Relaxed structures from a DFT study of C on Si's site next to P on Si's site in SiC (P63mc); 4H polytype

They can include metastable forms, forms that only their symmetry keeps from distorting, and reference structures, such as a clean host or a free molecule. Many lattices were held, and may come from another functional. Learned potentials proposed many of the starting structures, and made any amorphous part.

A supercell with the defect (49 C, 1 P and 46 Si atoms, charge +1), relaxed in r2SCAN:
96
Lattice="9.2337 5.3311 0 -9.2337 5.3311 0 0 5.3311 10.0772" pbc="T T T"
Si -1.578 2.63 0.009
Si 1.525 2.645 0.013
P 4.625 2.719 0.013
Si -6.171 5.336 0.008
Si -3.059 5.347 0.01
Si 0.007 5.327 0.002
Si 3.135 5.333 0.018
C 6.137 5.335 0.016
Si 9.179 5.312 0.012
Si -1.539 8.025 0.014
Si 1.549 7.993 0.003
Si 4.655 7.969 0.01
C 6.152 5.331 1.693
C -4.619 8.001 1.831
C -1.54 2.666 1.889
C 1.535 2.665 1.895
C -6.156 5.332 1.888
C -3.078 5.333 1.889
C 0.001 5.331 1.89
C 3.075 5.332 1.894
C -1.536 7.996 1.89
C 1.541 7.997 1.892
C 4.617 7.999 1.89
C -0.001 10.661 1.894
Si -0.006 1.775 2.526
Si -4.615 4.44 2.518
Si -1.535 4.44 2.521
Si 1.537 4.444 2.528
Si 4.631 4.469 2.474
Si -6.171 7.101 2.517
Si -3.062 7.102 2.512
Si 0.005 7.107 2.525
Si 3.08 7.112 2.524
Si 6.157 7.094 2.476
Si -1.553 9.782 2.479
Si 1.537 9.771 2.526
C -1.539 4.441 4.412
C 1.539 4.446 4.423
C -6.148 7.111 4.408
C -3.082 7.109 4.4
C 0 7.11 4.42
C 3.08 7.109 4.417
C 6.157 7.091 4.387
C -4.603 9.771 4.383
C -1.551 9.778 4.392
C 1.542 9.777 4.421
C 4.618 9.772 4.408
C 0 12.442 4.42
Si -3.078 5.33 5.023
Si -0.006 5.334 5.048
Si 3.084 5.333 5.031
Si -7.694 8 5.04
Si -4.612 7.995 5.037
Si -1.543 7.998 5.035
Si 1.541 7.999 5.042
Si 4.624 7.996 5.023
Si 7.688 7.997 5.034
Si -3.077 10.662 5.032
Si -0.005 10.664 5.033
Si 3.086 10.663 5.043
C -0.013 5.334 6.944
C -4.612 7.988 6.935
C -1.546 7.987 6.937
C 1.543 7.997 6.936
C 4.628 8.007 6.925
C -6.149 10.664 6.934
C -3.082 10.666 6.928
C -0.003 10.66 6.928
C 3.092 10.664 6.946
C 6.154 10.661 6.904
C -1.552 13.336 6.939
C 1.541 13.327 6.929
Si 3.086 8.882 7.544
Si -4.613 11.572 7.541
Si -1.577 6.2 7.584
Si 1.53 6.218 7.556
Si -6.15 8.882 7.555
Si -3.08 8.89 7.558
Si -0.006 8.88 7.555
Si 6.149 8.92 7.563
Si 1.545 11.549 7.554
Si 4.651 11.536 7.584
Si -1.541 11.558 7.554
Si -0.001 14.216 7.557
C -1.724 6.109 9.521
C 1.504 6.21 9.454
C -6.129 8.876 9.453
C -3.083 8.91 9.454
C -0.012 8.86 9.453
C 3.121 8.856 9.477
C 6.116 9.047 9.529
C 1.578 11.536 9.452
C 4.786 11.456 9.522
C -1.54 11.578 9.452
C -4.602 11.65 9.471
C -0.001 14.209 9.454

A supercell with the defect (49 C, 1 P and 46 Si atoms, charge +1), relaxed in HSE06:
96
Lattice="9.2337 5.3311 0 -9.2337 5.3311 0 0 5.3311 10.0772" pbc="T T T"
Si -1.579 2.627 0.008
Si 1.526 2.646 0.012
P 4.626 2.722 0.012
Si -6.17 5.337 0.007
Si -3.059 5.348 0.009
Si 0.007 5.327 0.002
Si 3.138 5.333 0.017
C 6.137 5.332 0.015
Si 9.176 5.313 0.011
Si -1.541 8.028 0.014
Si 1.549 7.993 0.003
Si 4.656 7.967 0.01
C 6.152 5.33 1.681
C -4.619 8.001 1.829
C -1.54 2.666 1.889
C 1.535 2.666 1.895
C -6.156 5.332 1.888
C -3.078 5.333 1.889
C 0.001 5.331 1.89
C 3.075 5.332 1.895
C -1.536 7.996 1.89
C 1.541 7.997 1.892
C 4.617 7.998 1.89
C -0.001 10.661 1.894
Si -0.006 1.775 2.526
Si -4.616 4.44 2.518
Si -1.535 4.44 2.52
Si 1.537 4.445 2.528
Si 4.633 4.469 2.472
Si -6.17 7.101 2.517
Si -3.063 7.103 2.512
Si 0.005 7.108 2.525
Si 3.08 7.112 2.524
Si 6.156 7.091 2.473
Si -1.555 9.783 2.477
Si 1.537 9.772 2.525
C -1.539 4.441 4.412
C 1.539 4.446 4.423
C -6.147 7.111 4.408
C -3.083 7.109 4.4
C 0 7.11 4.42
C 3.08 7.109 4.418
C 6.157 7.09 4.385
C -4.602 9.77 4.382
C -1.552 9.778 4.391
C 1.542 9.777 4.421
C 4.618 9.772 4.408
C 0 12.442 4.42
Si -3.078 5.33 5.022
Si -0.006 5.334 5.048
Si 3.084 5.332 5.031
Si -7.694 7.999 5.039
Si -4.612 7.995 5.037
Si -1.543 7.998 5.034
Si 1.541 7.999 5.042
Si 4.625 7.996 5.023
Si 7.687 7.996 5.034
Si -3.077 10.661 5.033
Si -0.005 10.664 5.032
Si 3.086 10.663 5.044
C -0.014 5.335 6.946
C -4.612 7.987 6.937
C -1.546 7.986 6.938
C 1.543 7.998 6.937
C 4.629 8.008 6.926
C -6.148 10.664 6.934
C -3.082 10.666 6.929
C -0.003 10.66 6.928
C 3.093 10.664 6.947
C 6.154 10.661 6.903
C -1.553 13.337 6.94
C 1.541 13.327 6.929
Si 3.086 8.883 7.545
Si -4.612 11.572 7.542
Si -1.578 6.2 7.586
Si 1.53 6.218 7.556
Si -6.15 8.881 7.555
Si -3.08 8.89 7.558
Si -0.006 8.88 7.555
Si 6.149 8.922 7.565
Si 1.545 11.549 7.554
Si 4.653 11.535 7.586
Si -1.541 11.558 7.555
Si -0.001 14.216 7.557
C -1.733 6.103 9.524
C 1.503 6.21 9.454
C -6.127 8.875 9.453
C -3.083 8.91 9.454
C -0.013 8.859 9.453
C 3.123 8.856 9.478
C 6.114 9.058 9.534
C 1.579 11.535 9.453
C 4.795 11.451 9.525
C -1.54 11.58 9.452
C -4.601 11.654 9.471
C -0.001 14.209 9.454

A supercell with the defect (49 C, 1 P and 46 Si atoms, charge +1), relaxed in PBEsol:
96
Lattice="9.2337 5.3311 0 -9.2337 5.3311 0 0 5.3311 10.0772" pbc="T T T"
Si -1.579 2.624 0.007
Si 1.527 2.647 0.012
P 4.628 2.724 0.012
Si -6.169 5.338 0.007
Si -3.06 5.348 0.009
Si 0.007 5.327 0.002
Si 3.139 5.334 0.016
C 6.138 5.331 0.014
Si 9.175 5.314 0.01
Si -1.543 8.029 0.013
Si 1.549 7.993 0.003
Si 4.656 7.964 0.009
C 6.153 5.33 1.672
C -4.619 8.001 1.829
C -1.54 2.666 1.889
C 1.535 2.666 1.895
C -6.155 5.332 1.888
C -3.078 5.333 1.889
C 0.001 5.332 1.89
C 3.075 5.332 1.895
C -1.536 7.996 1.89
C 1.541 7.997 1.892
C 4.617 7.997 1.89
C -0.001 10.661 1.894
Si -0.006 1.775 2.526
Si -4.616 4.439 2.518
Si -1.535 4.44 2.52
Si 1.537 4.445 2.528
Si 4.635 4.47 2.473
Si -6.169 7.102 2.517
Si -3.064 7.103 2.512
Si 0.005 7.108 2.526
Si 3.08 7.112 2.525
Si 6.157 7.088 2.473
Si -1.557 9.784 2.476
Si 1.537 9.772 2.526
C -1.538 4.441 4.412
C 1.539 4.446 4.424
C -6.147 7.111 4.408
C -3.083 7.109 4.4
C 0 7.11 4.42
C 3.081 7.11 4.418
C 6.157 7.089 4.384
C -4.602 9.77 4.381
C -1.552 9.778 4.39
C 1.543 9.777 4.421
C 4.618 9.772 4.408
C 0 12.442 4.42
Si -3.078 5.33 5.022
Si -0.007 5.335 5.049
Si 3.085 5.332 5.031
Si -7.694 8 5.039
Si -4.612 7.995 5.038
Si -1.543 7.998 5.035
Si 1.541 8 5.042
Si 4.626 7.996 5.023
Si 7.687 7.996 5.034
Si -3.077 10.661 5.034
Si -0.005 10.664 5.032
Si 3.087 10.664 5.045
C -0.015 5.335 6.946
C -4.612 7.987 6.937
C -1.546 7.986 6.938
C 1.543 7.998 6.937
C 4.629 8.008 6.926
C -6.148 10.664 6.934
C -3.082 10.666 6.929
C -0.004 10.66 6.927
C 3.093 10.665 6.948
C 6.154 10.662 6.903
C -1.554 13.337 6.94
C 1.541 13.327 6.929
Si 3.086 8.883 7.546
Si -4.613 11.572 7.543
Si -1.578 6.2 7.589
Si 1.53 6.218 7.556
Si -6.15 8.881 7.555
Si -3.08 8.89 7.558
Si -0.007 8.88 7.555
Si 6.149 8.922 7.568
Si 1.544 11.549 7.554
Si 4.652 11.535 7.589
Si -1.541 11.558 7.554
Si -0.001 14.216 7.557
C -1.741 6.099 9.526
C 1.502 6.21 9.454
C -6.126 8.875 9.453
C -3.083 8.91 9.453
C -0.014 8.858 9.453
C 3.123 8.856 9.478
C 6.114 9.065 9.537
C 4.801 11.446 9.527
C 1.58 11.535 9.452
C -1.54 11.58 9.452
C -4.6 11.657 9.471
C 0 14.209 9.453

A supercell with the defect (49 C, 1 P and 46 Si atoms, charge +1), relaxed in RPBE:
96
Lattice="9.2337 5.3311 0 -9.2337 5.3311 0 0 5.3311 10.0772" pbc="T T T"
Si -1.577 2.626 0.007
Si 1.526 2.647 0.012
P 4.628 2.721 0.012
Si -6.17 5.337 0.006
Si -3.06 5.347 0.009
Si 0.007 5.327 0.001
Si 3.137 5.334 0.016
C 6.138 5.333 0.015
Si 9.177 5.315 0.01
Si -1.542 8.027 0.012
Si 1.549 7.993 0.002
Si 4.655 7.965 0.008
C 6.153 5.33 1.681
C -4.619 8.001 1.833
C -1.54 2.666 1.889
C 1.535 2.666 1.895
C -6.155 5.331 1.888
C -3.078 5.333 1.889
C 0.001 5.332 1.89
C 3.075 5.332 1.895
C -1.536 7.997 1.89
C 1.541 7.997 1.892
C 4.617 7.998 1.89
C -0.001 10.661 1.894
Si -0.006 1.775 2.526
Si -4.616 4.439 2.518
Si -1.535 4.44 2.52
Si 1.537 4.445 2.528
Si 4.635 4.47 2.475
Si -6.169 7.101 2.518
Si -3.063 7.103 2.513
Si 0.005 7.108 2.526
Si 3.08 7.112 2.525
Si 6.157 7.089 2.474
Si -1.556 9.784 2.478
Si 1.537 9.772 2.526
C -1.538 4.441 4.412
C 1.539 4.446 4.423
C -6.147 7.111 4.409
C -3.083 7.109 4.4
C 0 7.11 4.42
C 3.08 7.109 4.418
C 6.157 7.089 4.385
C -4.602 9.77 4.382
C -1.552 9.778 4.391
C 1.543 9.777 4.421
C 4.618 9.772 4.408
C 0 12.442 4.42
Si -3.078 5.33 5.023
Si -0.006 5.335 5.049
Si 3.085 5.332 5.031
Si -7.694 8 5.039
Si -4.612 7.996 5.038
Si -1.543 7.998 5.035
Si 1.541 8 5.042
Si 4.625 7.996 5.023
Si 7.687 7.996 5.034
Si -3.077 10.661 5.034
Si -0.005 10.664 5.032
Si 3.086 10.663 5.045
C -0.014 5.335 6.946
C -4.613 7.987 6.937
C -1.546 7.986 6.938
C 1.543 7.998 6.936
C 4.629 8.008 6.926
C -6.148 10.664 6.934
C -3.082 10.666 6.929
C -0.004 10.66 6.928
C 3.092 10.665 6.948
C 6.154 10.662 6.903
C -1.553 13.337 6.94
C 1.541 13.327 6.929
Si 3.086 8.883 7.545
Si -4.613 11.571 7.542
Si -1.577 6.201 7.588
Si 1.53 6.218 7.556
Si -6.15 8.881 7.555
Si -3.08 8.889 7.558
Si -0.006 8.88 7.555
Si 6.149 8.921 7.567
Si 1.544 11.549 7.554
Si 4.651 11.536 7.588
Si -1.541 11.558 7.554
Si -0.001 14.217 7.557
C -1.733 6.104 9.524
C 1.503 6.21 9.454
C -6.127 8.875 9.452
C -3.083 8.909 9.453
C -0.014 8.859 9.453
C 3.12 8.857 9.476
C 6.117 9.059 9.532
C 1.578 11.535 9.452
C 4.795 11.45 9.525
C -1.54 11.579 9.451
C -4.602 11.651 9.47
C 0 14.209 9.453
